Relaxed structures: I4/m Ti5Se4(110) on Fm-3m NaCl(100)

5 cells of Ti5Se4(110) on 8 of NaCl(100), with [1-13] along [01-3]; the film is strained by +2.8% and +0.8% in the plane and −1.0% along its normal. The learned potential PET-MAD placed the film on the substrate, for up to three pairs of terminations. DFT then relaxed up to 6 Å on each side of the interface, with the rest of the substrate held and the rest of the film rigid, and the same atoms of each slab alone.

The interface (56 Cl, 56 Na, 40 Se and 50 Ti atoms), relaxed in r2SCAN+rVV10:
202
Lattice="3.9255 7.8509 0 -11.7764 7.8509 0 0 0 44.8" pbc="T T F"
Cl -1.96 1.96 6.983
Cl -5.885 5.886 6.983
Cl -1.96 5.886 6.983
Cl 1.966 5.886 6.983
Cl -9.811 9.811 6.983
Cl -5.885 9.811 6.983
Cl -1.96 9.811 6.983
Cl -5.885 13.737 6.983
Na -3.922 3.924 7.089
Na 0.003 3.924 7.089
Na -11.773 7.85 7.089
Na -7.848 7.85 7.089
Na -3.922 7.85 7.089
Na 0.003 7.85 7.089
Na -7.848 11.775 7.089
Na -3.922 11.775 7.089
Na -1.952 1.968 9.797
Cl -3.923 3.925 9.828
Cl 0.002 3.925 9.828
Na -5.877 5.893 9.797
Na -1.952 5.893 9.797
Na 1.974 5.893 9.797
Cl -11.774 7.85 9.828
Cl -7.848 7.85 9.828
Cl -3.923 7.85 9.828
Cl 0.003 7.85 9.828
Na -9.803 9.819 9.797
Na -5.877 9.819 9.797
Na -1.952 9.819 9.797
Cl -7.848 11.776 9.828
Cl -3.923 11.776 9.828
Na -5.877 13.744 9.797
Na 0 0 12.595
Cl -1.963 1.963 12.595
Na -3.926 3.925 12.595
Na 0 3.925 12.595
Cl -5.888 5.888 12.595
Cl -1.963 5.888 12.595
Cl 1.963 5.888 12.595
Na -7.851 7.851 12.595
Na -3.925 7.851 12.595
Na 0 7.851 12.595
Cl -9.814 9.814 12.595
Cl -5.888 9.814 12.595
Cl -1.963 9.814 12.595
Na -7.851 11.776 12.595
Na -3.926 11.776 12.595
Cl -5.888 13.739 12.595
Cl 0 0 15.371
Na -1.963 1.963 15.371
Cl -3.926 3.925 15.371
Cl 0 3.925 15.371
Na -5.888 5.888 15.371
Na -1.963 5.888 15.371
Na 1.963 5.888 15.371
Cl -7.851 7.851 15.371
Cl -3.925 7.851 15.371
Cl 0 7.851 15.371
Na -9.814 9.814 15.371
Na -5.888 9.814 15.371
Na -1.963 9.814 15.371
Cl -7.851 11.776 15.371
Cl -3.926 11.776 15.371
Na -5.888 13.739 15.371
Na 0 0 18.147
Cl -1.963 1.963 18.147
Na -3.926 3.925 18.147
Na 0 3.925 18.147
Cl -5.888 5.888 18.147
Cl -1.963 5.888 18.147
Cl 1.963 5.888 18.147
Na -7.851 7.851 18.147
Na -3.925 7.851 18.147
Na 0 7.851 18.147
Cl -9.814 9.814 18.147
Cl -5.888 9.814 18.147
Cl -1.963 9.814 18.147
Na -7.851 11.776 18.147
Na -3.926 11.776 18.147
Cl -5.888 13.739 18.147
Na -9.864 9.794 20.839
Cl -3.924 3.921 20.914
Na -1.964 5.886 20.946
Cl -7.819 7.857 20.922
Na -1.986 9.814 20.858
Cl -7.851 11.752 20.876
Na -5.902 13.751 20.922
Na -1.954 1.934 20.971
Cl -0.042 3.917 21.008
Na 1.95 5.839 20.991
Na -5.892 5.906 20.971
Cl 0.013 7.836 20.994
Cl 3.864 7.815 20.956
Cl -3.952 7.861 20.994
Na -5.884 9.829 20.96
Cl -3.935 11.8 20.985
Cl -9.892 9.773 23.456
Cl -2.015 9.944 23.506
Na -3.959 3.93 23.601
Na -7.871 11.715 23.569
Cl -5.895 13.681 23.636
Cl -2.007 5.774 23.708
Na -7.983 7.852 23.664
Na -0.185 7.741 23.774
Na -11.68 7.801 23.843
Na -3.802 7.981 23.859
Na -3.968 11.834 23.904
Cl 2.177 5.773 23.975
Cl -5.78 6.19 24.02
Na 0.016 3.857 24.112
Cl -2.098 1.65 24.229
Cl -6.104 9.879 24.174
Se -8.334 7.58 26.609
Se -9.849 10.75 26.632
Se 0.245 6.101 26.669
Se -1.253 9.14 26.695
Se -2.875 12.2 26.696
Ti -5.863 6.77 26.832
Ti -7.343 9.978 26.821
Ti -9.04 13.204 26.803
Ti 1.247 8.526 26.863
Ti -4.307 3.704 27.082
Se 3.678 7.713 27.329
Se -6.569 12.414 27.317
Se -1.828 3.046 27.442
Se -3.42 6.118 27.406
Se -4.943 9.178 27.388
Ti -9.888 8.791 28.345
Ti 0.341 4.088 28.355
Ti -8.359 5.627 28.354
Ti -1.286 7.198 28.428
Ti -2.831 10.282 28.426
Ti 1.642 6.698 28.842
Ti -7.017 8.238 28.831
Ti -8.569 11.41 28.834
Ti -5.48 5.127 28.892
Ti 0.072 9.785 28.913
Ti -5.739 10.845 29.24
Ti -7.295 14.001 29.25
Ti -0.98 1.432 29.281
Ti -2.585 4.602 29.342
Ti -4.142 7.705 29.333
Se 1.159 2.527 30.259
Se -0.405 5.647 30.291
Se -9.076 7.232 30.253
Se -1.994 8.782 30.342
Se -3.602 11.927 30.28
Ti 2.03 4.924 30.944
Ti -6.644 6.487 30.935
Ti -8.195 9.627 30.933
Ti 0.467 8.053 30.958
Se -5.69 8.92 31.049
Ti -1.124 11.191 30.956
Se -7.238 12.059 31.042
Se -2.506 2.641 31.08
Se -4.115 5.782 31.084
Se 2.987 7.352 31.051
Se 1.142 4.465 33.37
Ti -4.985 5.332 33.444
Se -7.494 6.035 33.37
Ti 2.08 6.903 33.444
Se -0.428 7.605 33.37
Ti -6.556 8.473 33.444
Se -9.064 9.175 33.37
Ti 0.51 10.043 33.444
Se -1.998 10.745 33.37
Ti -8.126 11.613 33.444
Se -0.953 1.461 34.162
Se -2.523 4.601 34.162
Se -4.094 7.741 34.162
Se -5.664 10.882 34.162
Se -7.234 14.022 34.162
Ti 1.218 2.543 35.134
Ti -0.352 5.683 35.134
Ti -8.988 7.253 35.134
Ti -1.922 8.823 35.134
Ti -3.493 11.964 35.134
Ti -4.586 3.566 35.551
Ti 2.48 5.136 35.551
Ti -6.156 6.706 35.551
Ti 0.91 8.277 35.551
Ti -7.727 9.847 35.551
Ti -1.743 3.028 36.077
Ti -3.313 6.169 36.077
Ti 3.753 7.739 36.077
Ti -4.883 9.309 36.077
Ti -6.453 12.45 36.077
Se 0.415 4.104 37.055
Se -8.221 5.674 37.055
Se -1.155 7.244 37.055
Se -9.791 8.814 37.055
Se -2.725 10.384 37.055
Ti -5.762 4.94 37.481
Ti 1.304 6.51 37.481
Ti -7.332 8.081 37.481
Ti -0.267 9.651 37.481
Ti -8.903 11.221 37.481
Se -3.293 4.214 37.815
Se -4.863 7.354 37.815
Se 2.203 8.924 37.815
Se -6.433 10.494 37.815
Se -8.003 13.635 37.815

The strained slab of I4/m Ti5Se4(110) alone (40 Se and 50 Ti atoms), relaxed in r2SCAN+rVV10:
90
Lattice="3.9255 7.8509 0 -11.7764 7.8509 0 0 0 25.6" pbc="T T F"
Se 0.32 6.015 7.196
Se -8.316 7.585 7.196
Se -1.25 9.155 7.196
Se -9.886 10.726 7.196
Se -2.82 12.296 7.196
Ti -4.285 3.713 7.536
Ti -5.855 6.854 7.536
Ti 1.211 8.424 7.536
Ti -7.425 9.994 7.536
Ti -8.995 13.135 7.536
Se -1.832 2.976 7.952
Se -3.402 6.116 7.952
Se 3.664 7.686 7.952
Se -4.972 9.257 7.952
Se -6.542 12.397 7.952
Ti 0.31 4.051 8.93
Ti -8.326 5.621 8.93
Ti -1.261 7.191 8.93
Ti -9.896 8.761 8.93
Ti -2.83 10.331 8.93
Ti -5.446 5.1 9.452
Ti 1.62 6.671 9.452
Ti -7.016 8.241 9.452
Ti 0.05 9.811 9.452
Ti -8.586 11.381 9.452
Ti -1.01 1.427 9.872
Ti -2.58 4.567 9.872
Ti -4.15 7.707 9.872
Ti -5.72 10.848 9.872
Ti -7.291 13.988 9.872
Se 1.137 2.502 10.841
Se -0.434 5.643 10.841
Se -9.07 7.213 10.841
Se -2.004 8.783 10.841
Se -3.574 11.923 10.841
Ti 2.006 4.902 11.534
Ti -6.63 6.473 11.534
Ti 0.436 8.043 11.534
Ti -8.2 9.613 11.534
Ti -1.134 11.183 11.534
Se -2.535 2.628 11.645
Se -4.106 5.768 11.645
Se 2.96 7.338 11.645
Se -5.676 8.909 11.645
Se -7.246 12.049 11.645
Se 1.083 4.428 13.935
Se -7.553 5.998 13.935
Se -0.487 7.568 13.935
Se -9.123 9.138 13.935
Se -2.057 10.709 13.935
Ti -5.045 5.295 14.01
Ti 2.021 6.866 14.01
Ti -6.615 8.436 14.01
Ti 0.451 10.006 14.01
Ti -8.185 11.576 14.01
Se -1.012 1.424 14.728
Se -2.583 4.564 14.728
Se -4.153 7.705 14.728
Se -5.723 10.845 14.728
Se -7.293 13.985 14.728
Ti 1.159 2.506 15.7
Ti -0.411 5.646 15.7
Ti -9.047 7.216 15.7
Ti -1.982 8.787 15.7
Ti -3.552 11.927 15.7
Ti -4.645 3.529 16.116
Ti 2.421 5.099 16.116
Ti -6.216 6.67 16.116
Ti 0.85 8.24 16.116
Ti -7.786 9.81 16.116
Ti -1.802 2.992 16.643
Ti -3.372 6.132 16.643
Ti 3.694 7.702 16.643
Ti -4.942 9.272 16.643
Ti -6.513 12.413 16.643
Se 0.356 4.067 17.621
Se -8.28 5.637 17.621
Se -1.214 7.207 17.621
Se -9.85 8.777 17.621
Se -2.785 10.347 17.621
Ti -5.821 4.903 18.047
Ti 1.244 6.473 18.047
Ti -7.392 8.044 18.047
Ti -0.326 9.614 18.047
Ti -8.962 11.184 18.047
Se -3.352 4.177 18.381
Se -4.922 7.317 18.381
Se 2.144 8.887 18.381
Se -6.492 10.457 18.381
Se -8.062 13.598 18.381
